Relaxed point defects in Fe3Co4Zn (R-3m)

Each is one defect in a periodic cell, named by the atoms that it adds and removes. Nearby atoms may have rearranged, and its site needn't be the most stable one. Unless it was free, the lattice is the bulk crystal's, which may come from another functional.

Cu in place of one Fe atom (Co44CuFe32Zn11, net moment 159.7 μB), relaxed in r2SCAN:
88
Lattice="8.0012 -6.9292 0 -8.0012 -2.3097 6.5518 -2.0003 -8.0841 -6.5518" pbc="T T T"
Fe -1.998 -8.082 -6.536
Co 0.004 -9.238 -5.779
Fe 4.003 -13.856 -4.886
Fe -1.998 -10.393 -4.887
Fe 2.005 -10.392 -4.882
Co 0.001 -11.548 -4.154
Co 4.002 -11.549 -4.153
Co 2.001 -8.081 -4.154
Co -1.998 -8.081 -4.119
Zn 1.999 -12.701 -3.278
Zn -4.008 -9.243 -3.28
Zn 0.012 -9.243 -3.279
Zn 4.003 -9.236 -3.277
Zn -1.997 -5.759 -3.28
Co 0.001 -13.859 -2.4
Co -6.001 -10.394 -2.401
Co -1.997 -10.386 -2.4
Co 2.004 -10.392 -2.4
Co 6.004 -10.388 -2.4
Co -3.991 -6.931 -2.4
Co -0.004 -6.931 -2.401
Fe -4.001 -11.552 -1.67
Fe 0.006 -11.553 -1.67
Fe 4.001 -11.542 -1.67
Fe -6.003 -8.084 -1.671
Fe 2.008 -8.082 -1.67
Fe 6.004 -8.082 -1.668
Fe 0.006 -4.612 -1.671
Cu -1.998 -8.083 -1.623
Co -5.998 -12.702 -0.768
Co -1.997 -12.697 -0.771
Co 2.008 -12.705 -0.772
Co -7.999 -9.237 -0.766
Co -4.007 -9.243 -0.774
Co 0.012 -9.243 -0.773
Co 4.003 -9.237 -0.768
Co -1.997 -5.763 -0.775
Co 1.998 -5.775 -0.772
Co 0.003 -2.307 -0.766
Fe -3.998 -13.856 0.001
Fe 0.003 -13.856 -0.001
Fe -5.997 -10.392 0
Fe -1.997 -10.384 -0.001
Fe 2.003 -10.393 0.001
Fe -3.989 -6.932 -0.002
Fe -0.004 -6.933 -0.002
Fe 4.002 -6.927 0.001
Fe -1.998 -3.463 -0.001
Fe 2.003 -3.464 -0.001
Co -1.998 -15.009 0.772
Co -3.997 -11.547 0.768
Co 0.004 -11.548 0.768
Co -5.997 -8.081 0.766
Co -1.997 -8.083 0.799
Co 2.002 -8.082 0.768
Co 6.002 -8.083 0.772
Co -3.997 -4.619 0.768
Co 0.003 -4.619 0.766
Co 4.002 -4.618 0.767
Fe -1.997 -12.698 1.67
Fe -7.997 -9.236 1.664
Fe -3.999 -9.24 1.671
Fe 0.006 -9.239 1.675
Fe 4.002 -9.239 1.67
Fe -5.995 -5.773 1.668
Fe -1.998 -5.77 1.67
Fe 2.001 -5.775 1.667
Co -1.997 -10.391 2.4
Co 2.005 -10.394 2.4
Co -7.996 -6.929 2.397
Co -3.997 -6.93 2.398
Co 0.002 -6.926 2.399
Co 4.003 -6.926 2.397
Co -1.995 -3.462 2.397
Zn 0.004 -11.546 3.276
Zn -5.994 -8.08 3.273
Zn -1.995 -8.084 3.287
Zn 2.001 -8.084 3.276
Zn -3.996 -4.619 3.275
Zn 0.002 -4.622 3.274
Co -3.997 -9.237 4.154
Co 0.004 -9.238 4.163
Co -5.997 -5.771 4.153
Co -1.999 -5.774 4.154
Fe -4 -6.928 4.882
Fe 0.002 -6.927 4.884
Fe -5.999 -3.463 4.884
Co -1.997 -8.082 5.787

Cu in place of one Co atom (Co43CuFe33Zn11, net moment 160.9 μB), relaxed in r2SCAN:
88
Lattice="8.0012 -6.9292 0 -8.0012 -2.3097 6.5518 -2.0003 -8.0841 -6.5518" pbc="T T T"
Co -0.013 -9.231 -5.771
Fe 3.948 -13.827 -4.906
Fe 1.999 -10.392 -4.878
Co -0.002 -11.547 -4.157
Co 4.003 -11.55 -4.155
Co 1.997 -8.084 -4.154
Cu -2 -8.084 -4.124
Zn -2 -12.704 -3.272
Zn 2 -12.704 -3.273
Zn -4.007 -9.243 -3.271
Zn 0.007 -9.245 -3.272
Zn 4 -9.239 -3.277
Zn -2 -5.765 -3.272
Co 0.001 -13.858 -2.4
Co -6.005 -10.396 -2.398
Co -2 -10.384 -2.4
Co 2.006 -10.397 -2.397
Co 6.001 -10.389 -2.398
Co -3.99 -6.934 -2.402
Co -0.009 -6.936 -2.402
Fe -4.002 -11.547 -1.672
Fe 0.003 -11.548 -1.674
Fe 4.003 -11.548 -1.673
Fe -5.998 -8.084 -1.675
Fe 1.999 -8.087 -1.673
Fe 5.997 -8.084 -1.67
Fe -0.002 -4.621 -1.675
Fe -1.999 -8.086 -1.604
Co -6.003 -12.702 -0.765
Co -2 -12.705 -0.766
Co 2.002 -12.705 -0.768
Co -7.998 -9.236 -0.77
Co -4 -9.238 -0.77
Co -0.001 -9.24 -0.772
Co 4.003 -9.237 -0.766
Co -1.998 -5.775 -0.771
Co 1.998 -5.775 -0.767
Co -0.001 -2.313 -0.77
Fe -4 -13.851 -0.004
Fe 0 -13.852 -0.005
Fe -5.998 -10.398 -0.003
Fe -2 -10.401 0.005
Fe 2.003 -10.396 0
Fe -4 -6.923 0.002
Fe 0.005 -6.933 0.002
Fe 3.995 -6.933 -0.004
Fe -2.006 -3.464 -0.003
Fe 2 -3.464 -0.007
Co -2 -15.026 0.781
Co -4.001 -11.548 0.767
Co 0.001 -11.549 0.766
Co -5.996 -8.082 0.768
Co -2 -8.085 0.779
Co 2.001 -8.086 0.766
Co 6.012 -8.077 0.781
Co -4 -4.619 0.767
Co -0.002 -4.625 0.768
Co 3.996 -4.617 0.768
Fe -7.949 -9.208 1.645
Fe -0.001 -2.37 1.647
Fe -1.999 -12.702 1.674
Fe -3.998 -9.239 1.674
Fe 0.002 -9.241 1.67
Fe 3.999 -9.24 1.673
Fe -5.999 -5.771 1.67
Fe -2.001 -5.776 1.674
Fe 1.998 -5.778 1.671
Co -1.999 -10.393 2.4
Co 2 -10.393 2.399
Co -8.002 -6.93 2.397
Co -4 -6.929 2.397
Co -0.001 -6.932 2.398
Co 4.003 -6.931 2.397
Co -2 -3.463 2.398
Zn 0 -11.55 3.273
Zn -6.001 -8.084 3.28
Zn -2.003 -8.083 3.28
Zn 2.001 -8.083 3.273
Zn -4.001 -4.62 3.276
Co 0 -9.238 4.149
Co -4.002 -9.239 4.154
Co -6.003 -5.774 4.152
Co -2.001 -5.772 4.154
Fe -4.003 -6.928 4.878
Fe 0 -6.925 4.881
Fe -6 -3.466 4.88
Co -2.004 -8.081 5.783
Fe -0.001 -9.238 6.514

Cu in place of one Zn atom (Co44CuFe33Zn10, net moment 162.7 μB), relaxed in r2SCAN:
88
Lattice="8.0012 -6.9292 0 -8.0012 -2.3097 6.5518 -2.0003 -8.0841 -6.5518" pbc="T T T"
Co 0.003 -9.237 -5.783
Fe 4.003 -13.857 -4.878
Fe -1.996 -10.393 -4.88
Fe 2.003 -10.392 -4.879
Co 0.003 -11.548 -4.153
Co 4.004 -11.547 -4.154
Co -1.998 -8.083 -4.152
Co 2.002 -8.083 -4.151
Zn -1.998 -12.702 -3.275
Zn 2.004 -12.701 -3.275
Zn -3.999 -9.237 -3.275
Zn 0.002 -9.238 -3.275
Zn 4.004 -9.237 -3.275
Zn -1.996 -5.773 -3.275
Co 0.004 -13.856 -2.398
Co -5.998 -10.393 -2.397
Co -1.998 -10.392 -2.396
Co 2.003 -10.391 -2.396
Co 6.004 -10.394 -2.397
Co -3.997 -6.927 -2.398
Co 0.003 -6.928 -2.396
Fe -3.998 -11.547 -1.672
Fe 0.003 -11.547 -1.67
Fe 4.003 -11.546 -1.669
Fe -5.999 -8.083 -1.67
Fe -1.997 -8.083 -1.672
Fe 2.003 -8.083 -1.671
Fe 6.004 -8.088 -1.668
Fe 0.003 -4.618 -1.671
Co -5.997 -12.701 -0.768
Co -1.998 -12.701 -0.768
Co 2.003 -12.703 -0.767
Co -7.999 -9.238 -0.768
Co -3.994 -9.236 -0.766
Co 0.001 -9.236 -0.766
Co 4.003 -9.237 -0.768
Co -1.997 -5.776 -0.766
Co 2.003 -5.774 -0.768
Co 0.004 -2.308 -0.768
Fe -3.998 -13.856 0
Fe 0.002 -13.857 0
Fe -9.997 -10.393 0.001
Fe -5.997 -10.392 0.002
Fe -1.997 -10.393 0.002
Fe 2.002 -10.392 0.002
Fe -3.999 -6.927 0.001
Fe 0.003 -6.927 0.002
Fe 4.003 -6.928 0
Fe -1.997 -3.463 0.001
Fe 2.005 -3.463 0
Co -2.001 -15.013 0.768
Co -3.997 -11.548 0.77
Co 0.002 -11.548 0.77
Co -5.998 -8.081 0.77
Co -1.997 -8.082 0.811
Co 2.003 -8.081 0.77
Co 6.004 -8.08 0.768
Co -3.999 -4.618 0.77
Co 0.004 -4.618 0.77
Co 4.006 -4.62 0.768
Fe -1.997 -12.702 1.674
Fe -7.997 -9.236 1.672
Fe -4.002 -9.24 1.67
Fe 0.007 -9.24 1.67
Fe 4.003 -9.237 1.673
Fe -5.998 -5.773 1.674
Fe -1.997 -5.768 1.67
Fe 2.003 -5.773 1.673
Co -1.998 -10.371 2.402
Co 2.005 -10.393 2.401
Co -7.998 -6.927 2.399
Co -3.98 -6.938 2.402
Co -0.015 -6.938 2.402
Co 4.003 -6.927 2.398
Co -1.997 -3.461 2.399
Zn 0.001 -11.546 3.277
Zn -5.997 -8.082 3.277
Cu -1.998 -8.083 3.277
Zn 2.002 -8.083 3.277
Zn -3.996 -4.619 3.277
Co -3.98 -9.227 4.152
Co -0.015 -9.227 4.152
Co -5.999 -5.772 4.153
Co -1.997 -5.794 4.152
Fe -4.002 -6.925 4.883
Fe 0.007 -6.925 4.884
Fe -5.998 -3.463 4.88
Co -1.997 -8.083 5.744
